Relaxed point defects in MgCdTe2 (I-42d)

Each is one defect in a periodic cell, named by the atoms that it adds and removes. Nearby atoms may have rearranged, and its site needn't be the most stable one. Unless it was free, the lattice is the bulk crystal's, which may come from another functional.

One interstitial Mg atom (Cd32Mg33Te64, charge +2), relaxed in r2SCAN+rVV10:
129
Lattice="12.9432 12.9432 0 -12.9432 12.9432 0 0 12.9432 12.9763" pbc="T T T"
Mg -3.24 19.412 0.009
Te -1.576 4.853 1.609
Te -4.898 8.087 1.617
Te 1.562 8.088 1.613
Te -8.043 11.326 1.622
Te -1.581 11.318 1.602
Te 4.893 11.322 1.59
Te -11.375 14.552 1.628
Te 1.573 14.568 1.598
Te 8.051 14.566 1.609
Te -8.089 17.771 1.63
Te -1.593 17.822 1.586
Te 4.906 17.799 1.605
Te -4.885 21.009 1.588
Te 1.611 21.056 1.638
Te -1.548 24.296 1.638
Te -4.928 14.529 1.652
Mg -0.01 3.241 3.228
Cd -3.237 6.464 3.222
Cd 3.196 6.472 3.24
Mg -6.465 9.701 3.233
Mg -0.009 9.707 3.229
Cd -9.708 12.936 3.238
Cd -3.226 12.9 3.245
Cd 3.233 12.94 3.232
Cd 9.696 12.972 3.241
Mg -6.507 16.166 3.245
Mg 6.472 16.179 3.226
Cd 3.273 19.406 3.241
Mg 0.028 22.667 3.244
Mg 6.414 9.762 3.277
Mg 0.047 16.126 3.281
Cd -3.24 19.413 3.448
Te -1.622 8.128 4.846
Te 1.618 11.279 4.846
Te -1.636 14.607 4.849
Te 4.851 14.604 4.845
Te 8.091 17.75 4.845
Te 1.61 17.772 4.843
Te -8.085 21.054 4.842
Te -4.842 24.219 4.845
Te -4.86 11.278 4.861
Te -8.096 14.593 4.865
Te -11.327 17.74 4.857
Te -4.893 17.718 4.892
Te -1.585 21.111 4.889
Te 4.854 21.084 4.859
Te 1.624 24.229 4.865
Te -1.609 27.542 4.855
Cd -0.005 6.466 6.44
Mg 9.708 16.178 6.445
Cd 6.474 19.407 6.441
Mg -3.231 9.704 6.451
Mg 3.249 9.715 6.459
Cd -6.471 12.937 6.479
Cd 0.011 12.945 6.458
Cd 6.454 12.928 6.456
Mg -9.705 16.178 6.478
Mg -3.227 16.167 6.508
Mg 3.226 16.173 6.459
Cd -6.485 19.424 6.515
Cd 0.007 19.397 6.511
Mg -3.245 22.666 6.506
Mg 3.237 22.65 6.482
Cd -0.002 25.88 6.478
Te -1.679 11.334 8.09
Te -4.818 14.557 8.098
Te 1.656 14.562 8.089
Te -8.127 17.783 8.104
Te -1.667 17.797 8.109
Te 4.798 17.822 8.088
Te -11.268 21.001 8.077
Te -4.807 21.033 8.102
Te 1.654 21.041 8.095
Te 8.112 21.051 8.071
Te -8.132 24.266 8.099
Te -1.654 24.269 8.105
Te 4.804 24.277 8.097
Te -4.791 27.489 8.077
Te 1.67 27.492 8.088
Te -1.64 30.716 8.077
Cd 0.136 9.83 9.586
Cd 6.335 16.034 9.582
Mg 9.704 19.41 9.575
Mg 3.23 12.943 9.703
Mg -3.228 12.974 9.719
Cd -6.46 16.178 9.731
Cd -0.003 16.173 9.717
Mg -9.672 19.414 9.718
Mg -3.24 19.413 9.731
Mg 3.197 19.413 9.717
Cd -6.469 22.647 9.719
Cd -0.01 22.638 9.73
Cd 6.449 22.654 9.695
Mg -3.247 25.854 9.718
Mg 3.234 25.885 9.726
Cd 0.026 29.105 9.695
Te -1.618 14.526 11.344
Te -4.852 17.838 11.346
Te 1.602 17.839 11.341
Te -8.076 20.987 11.341
Te -1.622 20.985 11.344
Te 4.811 21.02 11.316
Te -4.855 24.301 11.346
Te 1.608 24.314 11.334
Te 8.059 24.334 11.308
Te -1.589 27.436 11.31
Te 4.862 27.455 11.335
Te 1.657 30.749 11.317
Te -4.864 30.791 11.347
Te -1.61 33.918 11.344
Te -11.313 24.314 11.372
Te -8.108 27.452 11.374
Cd 9.726 22.83 12.946
Mg 0 12.974 12.959
Cd -3.235 16.186 12.966
Cd 3.183 16.172 12.965
Mg -6.457 19.415 12.966
Mg -0.012 19.413 12.966
Mg 6.285 19.404 12.95
Cd -9.662 22.644 12.965
Cd -3.24 22.63 12.966
Cd 3.193 22.658 12.972
Mg -6.473 25.853 12.962
Mg 0.007 25.863 12.974
Mg 6.469 25.909 12.974
Cd -3.259 28.929 12.954
Cd 3.275 29.105 12.973
Mg 0.184 32.365 12.952

One interstitial Cd atom (Cd33Mg32Te64, charge +2), relaxed in r2SCAN+rVV10:
129
Lattice="12.9432 12.9432 0 -12.9432 12.9432 0 0 12.9432 12.9763" pbc="T T T"
Mg -0.001 0.035 0
Cd -3.237 3.245 0.005
Cd 3.192 3.24 0.005
Mg -6.46 6.471 0.005
Mg -0.011 6.472 0.003
Cd -9.668 9.693 0.008
Cd -3.24 9.687 0.005
Cd 3.198 9.711 0.01
Mg -6.468 12.909 0.004
Mg 0.001 12.92 0.014
Mg 6.466 12.969 0.014
Cd 3.264 16.166 0.014
Cd -3.241 19.417 0.013
Mg 0.153 19.417 -0.001
Te -1.575 4.853 1.622
Te -4.9 8.087 1.63
Te 1.562 8.089 1.627
Te -8.047 11.326 1.633
Te -1.582 11.317 1.619
Te 4.887 11.329 1.609
Te -11.367 14.556 1.638
Te 1.572 14.561 1.617
Te 8.046 14.57 1.626
Te -8.075 17.779 1.64
Te -1.565 17.786 1.636
Te 4.901 17.799 1.62
Te -4.917 21.048 1.639
Te -4.926 14.533 1.664
Te 1.599 21.052 1.652
Te -1.548 24.298 1.654
Mg -0.007 3.24 3.239
Cd -3.238 6.465 3.234
Cd 3.197 6.467 3.246
Mg -0.009 9.707 3.244
Mg 6.468 16.181 3.243
Mg 6.474 22.645 3.244
Mg 6.373 9.802 3.346
Cd -3.233 12.898 3.256
Cd 3.23 12.941 3.256
Cd 9.699 12.977 3.253
Mg -6.504 16.168 3.258
Cd 3.267 19.409 3.251
Mg 0.025 22.667 3.262
Cd 3.237 25.88 3.252
Mg 0.082 16.086 3.351
Cd -3.241 19.416 3.446
Te -1.622 8.128 4.859
Te -4.866 11.278 4.875
Te 1.615 11.277 4.867
Te -8.094 14.594 4.875
Te -1.647 14.593 4.878
Te 4.851 14.606 4.868
Te -11.326 17.738 4.869
Te -4.892 17.722 4.902
Te 1.615 17.782 4.873
Te 8.09 17.752 4.858
Te -8.094 21.042 4.872
Te -1.589 21.11 4.902
Te 4.851 21.085 4.872
Te -4.833 24.23 4.873
Te 1.623 24.232 4.878
Te -1.607 27.545 4.87
Cd -0.013 6.458 6.45
Mg -3.237 9.7 6.462
Mg 3.245 9.712 6.482
Cd 0.011 12.942 6.483
Cd 6.456 12.934 6.481
Mg -3.235 16.173 6.525
Mg 3.227 16.177 6.481
Mg 9.712 16.186 6.459
Cd -6.48 19.414 6.537
Cd 0.001 19.406 6.532
Cd 6.479 19.415 6.453
Mg -3.241 22.662 6.527
Mg 3.236 22.653 6.494
Cd 0.001 25.882 6.494
Cd 6.468 25.881 6.493
Mg 3.238 29.118 6.49
Te -1.69 11.337 8.102
Te -4.824 14.559 8.114
Te 1.657 14.563 8.108
Te -8.134 17.779 8.121
Te -1.668 17.798 8.126
Te 4.796 17.834 8.098
Te -11.267 20.989 8.088
Te -4.808 21.032 8.12
Te 1.657 21.045 8.112
Te 8.114 21.049 8.093
Te -8.131 24.265 8.116
Te -1.651 24.271 8.121
Te 4.801 24.278 8.111
Te -4.78 27.489 8.092
Te 1.671 27.493 8.103
Te -1.642 30.719 8.099
Cd 0.169 9.862 9.565
Cd 6.301 16.003 9.563
Mg 9.706 19.413 9.608
Mg 3.231 12.942 9.723
Mg -3.235 12.977 9.736
Cd -0.004 16.177 9.734
Mg -9.678 19.405 9.742
Mg -3.239 19.415 9.75
Mg 3.201 19.422 9.739
Cd -6.47 22.643 9.738
Cd -0.006 22.643 9.748
Cd 6.449 22.658 9.708
Mg -3.242 25.854 9.74
Mg 3.232 25.884 9.74
Cd 0.025 29.104 9.71
Cd 6.475 29.118 9.751
Te 4.823 21.021 11.336
Te 8.056 24.335 11.326
Te -1.589 27.44 11.328
Te -4.895 30.756 11.329
Te 1.643 30.751 11.34
Te -1.578 33.957 11.326
Te -1.62 14.528 11.358
Te -4.856 17.838 11.36
Te 1.605 17.842 11.355
Te -8.08 20.984 11.357
Te -1.62 20.989 11.358
Te -11.309 24.318 11.392
Te -4.855 24.299 11.36
Te 1.612 24.316 11.356
Te -8.11 27.447 11.395
Te 4.852 27.454 11.356
Mg 6.315 19.416 12.97
Cd 9.72 22.828 12.968
Cd -3.251 28.941 12.974

One Mg vacancy (Cd32Mg31Te64, charge -2), relaxed in r2SCAN+rVV10:
127
Lattice="12.9432 12.9432 0 -12.9432 12.9432 0 0 12.9432 12.9763" pbc="T T T"
Cd 3.243 9.697 0.004
Mg 6.518 12.949 0.003
Cd -3.242 16.187 0.002
Mg -6.468 19.42 0.004
Cd -9.82 16.097 0.101
Cd -3.12 22.735 0.104
Te -11.525 14.41 1.474
Te -1.401 24.422 1.462
Te -1.575 4.82 1.602
Te -4.897 8.089 1.631
Te 1.569 8.087 1.623
Te -8.075 11.33 1.618
Te -1.579 11.329 1.617
Te 4.907 11.328 1.616
Te -4.906 14.563 1.618
Te 1.579 14.563 1.626
Te 8.084 14.556 1.627
Te -8.057 17.791 1.597
Te -1.568 17.805 1.615
Te 4.902 17.799 1.625
Te -4.883 21.048 1.605
Te 1.58 21.069 1.609
Cd -9.8 13.043 3.141
Cd -3.131 25.774 3.142
Cd -3.21 6.439 3.218
Mg -6.494 9.73 3.223
Mg -0.001 9.708 3.249
Cd -3.244 12.949 3.25
Mg -12.867 16.096 3.154
Mg -6.493 16.187 3.24
Mg -0.002 16.186 3.249
Mg 6.496 16.158 3.223
Cd -9.702 19.397 3.241
Cd -3.24 19.429 3.24
Cd 3.214 19.44 3.218
Mg -6.451 22.651 3.244
Mg -0.077 22.733 3.157
Cd 3.245 12.936 3.254
Te -11.334 17.738 4.847
Te 1.625 24.226 4.828
Te -1.62 27.546 4.829
Te -1.624 8.13 4.864
Te -4.853 11.275 4.867
Te 1.612 11.288 4.875
Te -8.098 14.592 4.85
Te -1.614 14.602 4.873
Te 4.855 14.614 4.869
Te -4.853 17.752 4.86
Te 1.624 17.758 4.865
Te 8.092 17.752 4.862
Te -8.089 21.081 4.861
Te -1.608 21.091 4.85
Te 4.856 21.078 4.862
Te -4.842 24.245 4.853
Cd 0.002 25.883 6.429
Mg -3.213 9.727 6.509
Cd -0.004 12.94 6.544
Cd -6.473 12.951 6.484
Mg -9.702 16.179 6.469
Mg -3.235 16.185 6.499
Mg 3.218 16.165 6.51
Cd -12.931 19.406 6.48
Cd -6.471 19.413 6.485
Cd -0.015 19.413 6.485
Cd 6.473 19.412 6.487
Mg -9.705 22.652 6.499
Mg -3.239 22.656 6.47
Mg 3.222 22.671 6.462
Cd -6.474 25.871 6.49
Mg -3.215 29.105 6.463
Te -1.657 11.316 8.149
Te -4.799 14.551 8.114
Te 1.654 14.572 8.14
Te -8.132 17.793 8.11
Te -1.654 17.793 8.121
Te 4.808 17.8 8.114
Te -11.29 21.037 8.109
Te -4.812 21.041 8.106
Te 1.667 21.035 8.1
Te 8.137 21.035 8.106
Te -8.152 24.286 8.127
Te -1.657 24.277 8.1
Te 4.815 24.262 8.111
Te -4.813 27.515 8.103
Te 1.66 27.5 8.094
Te -1.666 30.741 8.109
Cd -6.452 16.179 9.733
Mg -9.7 19.432 9.727
Mg -3.246 19.403 9.728
Mg 3.212 19.398 9.747
Cd -6.493 22.648 9.73
Cd -0.007 22.642 9.721
Mg -3.241 25.889 9.721
Mg 3.24 25.89 9.722
Cd 0.009 29.126 9.721
Mg -3.214 32.383 9.748
Mg -3.159 13.02 9.808
Cd -0.112 16.086 9.829
Cd -12.827 22.733 9.823
Cd 6.504 22.672 9.755
Mg -9.802 25.815 9.816
Cd -6.501 29.096 9.754
Te 1.609 17.814 11.346
Te 4.855 20.99 11.344
Te -1.618 27.466 11.35
Te -4.856 30.787 11.343
Te -1.611 33.963 11.347
Te -4.842 17.829 11.368
Te -8.1 21 11.368
Te -1.621 20.986 11.354
Te -4.863 24.321 11.351
Te 1.619 24.31 11.351
Te 8.127 24.31 11.367
Te -8.131 27.466 11.364
Te 4.862 27.455 11.354
Te 1.62 30.792 11.354
Te -1.473 14.353 11.494
Te -11.484 24.469 11.504
Cd -3.147 16.066 12.869
Cd -9.793 22.758 12.866
Mg -6.468 19.416 12.965
Mg 0.003 19.381 12.971
Cd -3.249 22.646 12.969
Mg -6.515 25.889 12.974
Mg 0.002 25.89 12.974
Cd 3.247 29.125 12.97
Mg 0.001 32.401 12.97

One Cd vacancy (Cd31Mg32Te64, charge -2), relaxed in r2SCAN+rVV10:
127
Lattice="12.9432 12.9432 0 -12.9432 12.9432 0 0 12.9432 12.9763" pbc="T T T"
Mg -0.006 6.472 0.001
Mg 6.473 6.473 0
Mg -6.474 12.937 -0.001
Cd -9.736 16.15 0.031
Cd 9.701 16.18 0.016
Cd 3.238 22.647 0.017
Cd -3.212 22.673 0.032
Mg -0.002 25.888 0.045
Te -1.563 4.844 1.628
Te -4.9 8.09 1.628
Te 1.581 8.089 1.622
Te -8.061 11.344 1.628
Te -1.572 11.328 1.606
Te 4.896 11.319 1.614
Te -4.9 14.569 1.622
Te 1.569 14.559 1.614
Te 8.045 14.552 1.629
Te -8.049 17.798 1.616
Te -1.584 17.798 1.614
Te 4.889 17.799 1.616
Te -4.897 21.034 1.625
Te 1.558 21.044 1.633
Te -11.373 14.554 1.667
Te -1.579 24.282 1.661
Mg -0.008 9.702 3.234
Cd -3.243 12.933 3.233
Cd 3.242 12.946 3.235
Mg 0.002 16.188 3.234
Mg 6.476 16.184 3.239
Cd 3.233 19.429 3.243
Cd 9.704 19.393 3.243
Mg 6.45 22.654 3.238
Mg -6.498 16.164 3.257
Cd -9.726 19.388 3.264
Cd -3.216 19.436 3.265
Mg -6.452 22.669 3.258
Mg 0.087 22.737 3.328
Cd -3.148 26.011 3.344
Mg -0.095 29.039 3.332
Cd 3.126 25.759 3.351
Te -1.615 8.124 4.866
Te -4.864 11.284 4.865
Te 1.618 11.278 4.862
Te -8.125 14.598 4.851
Te -1.621 14.606 4.86
Te 4.858 14.602 4.87
Te -11.328 17.722 4.87
Te 8.095 17.741 4.877
Te -4.857 17.753 4.858
Te 1.61 17.762 4.868
Te -8.089 21.078 4.86
Te -1.618 21.108 4.87
Te 4.841 21.087 4.878
Te -4.824 24.23 4.853
Te 1.447 24.364 5.036
Te -1.467 27.407 5.025
Mg 3.139 22.727 6.403
Mg -3.143 29.05 6.405
Cd -0.003 12.939 6.486
Mg -3.243 16.185 6.49
Mg 3.24 16.189 6.483
Cd -6.473 19.412 6.497
Cd 6.468 19.41 6.477
Cd 0.002 19.462 6.493
Mg 9.702 22.645 6.48
Mg -9.698 22.65 6.493
Cd -6.424 25.88 6.484
Cd 6.419 25.887 6.478
Cd -0.006 32.308 6.492
Mg -3.156 22.751 6.569
Mg 3.161 29.03 6.568
Te -1.512 24.429 7.944
Te 1.523 27.342 7.938
Te -1.667 11.325 8.114
Te -4.822 14.557 8.099
Te 1.66 14.564 8.108
Te -8.147 17.79 8.098
Te -1.661 17.805 8.108
Te 4.81 17.797 8.12
Te -11.287 21.029 8.101
Te -4.798 21.046 8.089
Te 8.131 21.031 8.111
Te 1.656 21.064 8.119
Te -8.125 24.277 8.112
Te 4.779 24.267 8.105
Te -4.777 27.504 8.102
Te -1.658 30.71 8.123
Cd -0.129 22.739 9.63
Mg -3.147 25.794 9.642
Mg 3.145 25.972 9.64
Cd 0.12 29.015 9.62
Cd -0.008 16.183 9.74
Mg -3.243 19.429 9.732
Mg 3.218 19.438 9.717
Cd -6.452 22.649 9.732
Cd 6.447 22.665 9.71
Mg -9.705 25.885 9.74
Mg 9.696 25.894 9.737
Cd -6.446 29.098 9.712
Cd 6.449 29.117 9.729
Mg -3.223 32.338 9.717
Mg 3.231 32.347 9.733
Cd 0.004 35.585 9.74
Te -4.859 17.837 11.348
Te -8.091 20.993 11.348
Te -1.609 20.992 11.347
Te -4.842 24.328 11.343
Te 1.606 24.308 11.311
Te 4.837 27.444 11.339
Te -1.609 27.461 11.311
Te 1.6 30.773 11.339
Te -1.619 14.514 11.363
Te 1.624 17.84 11.356
Te 4.854 20.989 11.355
Te -11.331 24.317 11.364
Te 8.087 24.304 11.355
Te -8.091 27.469 11.356
Te -4.855 30.782 11.355
Te -1.627 33.933 11.357
Cd 3.209 22.672 12.944
Mg 0.001 25.887 12.928
Cd -3.213 29.092 12.945
Mg -6.473 19.417 12.973
Cd -3.243 22.642 12.958
Mg 6.469 25.895 12.971
Cd 3.232 29.122 12.952
Mg 0.008 32.357 12.972
